Relaxed point defects in Ti2Si2O7 (C2/m)

Each is one defect in a periodic cell, named by the atoms that it adds and removes. Nearby atoms may have rearranged, and its site needn't be the most stable one. Unless it was free, the lattice is the bulk crystal's, which may come from another functional.

One Ti vacancy (O70Si20Ti19), relaxed in r2SCANh:
109
Lattice="-5.3292 -8.2486 -4.3813 -5.5064 8.4593 -4.5437 5.1538 4.2148 -9.087" pbc="T T T"
Si -4.581 4.426 -16.205
O -3.854 4.337 -14.756
O -1.532 2.944 -14.451
O -1.54 5.613 -14.459
O -4.671 1.483 -14.382
Ti -3.386 2.729 -13.596
Ti -0.242 1.488 -13.473
Ti -3.465 5.918 -13.505
Ti -0.345 10.093 -13.529
Ti -6.688 1.795 -13.421
O -2.077 1.442 -12.581
O -5.523 3.079 -12.566
O -5.222 5.753 -12.594
O -2.19 7.168 -12.644
O -2.177 9.836 -12.642
O -2.723 -1.147 -12.387
O -3.133 4.26 -12.275
O 0.106 8.441 -12.348
O -6.177 0.145 -12.243
O 0.143 0.233 -12.242
Si 0.714 4.254 -11.762
Si -5.613 4.453 -11.696
Si -2.45 8.501 -11.744
Si -2.517 0.234 -11.574
O -0.823 4.412 -11.36
O -0.641 -3.99 -11.313
O -3.991 8.491 -11.318
O 2.472 0.177 -11.231
O -3.962 0.662 -10.992
Si -2.331 4.307 -10.858
Si 0.895 8.409 -10.931
Si -2.168 -4.031 -10.832
Si 0.926 0.093 -10.838
Si -5.503 0.233 -10.77
O 1.424 4.196 -10.301
O -1.674 8.487 -10.312
O -1.62 0.118 -10.231
O -8.039 0.249 -10.179
O -4.891 4.326 -10.242
O 3.477 5.618 -10.096
O 0.624 7.043 -10.055
O -2.469 -5.38 -9.961
O 0.673 -1.266 -9.988
O 3.831 2.962 -9.969
O -2.416 -2.737 -9.882
O -5.684 -1.141 -9.927
O 0.672 1.387 -9.873
O -2.546 2.989 -9.932
O -2.58 5.647 -9.944
O -5.891 1.526 -9.838
Ti -1.134 -1.508 -9.061
Ti 1.976 2.64 -9.112
Ti -4.419 2.669 -9.108
Ti 1.945 5.813 -9.095
Ti -1.252 6.846 -9.126
Ti -7.563 -1.432 -9.03
Ti -4.402 -2.459 -8.887
Ti -1.242 1.674 -8.917
Ti -7.73 1.789 -8.912
Ti -4.526 5.88 -8.93
O 0.04 5.554 -8.167
O -3.192 9.802 -8.161
O -6.26 -2.722 -8.062
O 0.066 2.899 -8.068
O -6.355 5.618 -8.065
O -3.332 7.174 -8.061
O -3.142 -1.232 -8.041
O -9.528 -1.133 -8.028
O -3.085 1.432 -8.048
O -6.464 2.933 -7.966
O -9.247 1.533 -7.916
O 2.335 4.288 -7.869
O -0.816 0.027 -7.753
O -4.096 4.202 -7.788
O -3.944 -4.131 -7.696
O -7.159 0.07 -7.73
Si -0.219 4.26 -7.221
Si -3.559 8.539 -7.196
Si -6.52 -4.027 -7.112
Si -3.354 0.108 -7.139
Si -6.656 4.318 -7.129
O -1.633 -3.639 -6.814
O -1.763 4.228 -6.806
O -4.88 0.121 -6.675
Si -3.303 4.222 -6.365
Si -3.096 -4.064 -6.313
Si -0.024 0.02 -6.333
Si -6.424 0.062 -6.28
O 0.567 4.276 -5.801
O -5.72 -3.911 -5.721
O -2.566 0.084 -5.72
O -5.852 4.318 -5.717
O -2.961 -5.436 -5.476
O -3.525 5.579 -5.48
O -0.305 -1.293 -5.411
O -0.264 1.366 -5.444
O -3.571 2.909 -5.441
O -3.492 -2.822 -5.316
Ti -2.158 -1.56 -4.55
Ti 1.012 2.62 -4.642
Ti -5.404 2.663 -4.55
Ti -2.243 1.625 -4.417
O -4.246 -1.302 -3.574
O -4.076 1.37 -3.552
O -0.952 2.874 -3.613
O -1.838 -0.044 -3.259
O -2.725 4.213 -2.279
O 0.433 0.24 -2.157
Si -1.124 0.086 -1.798
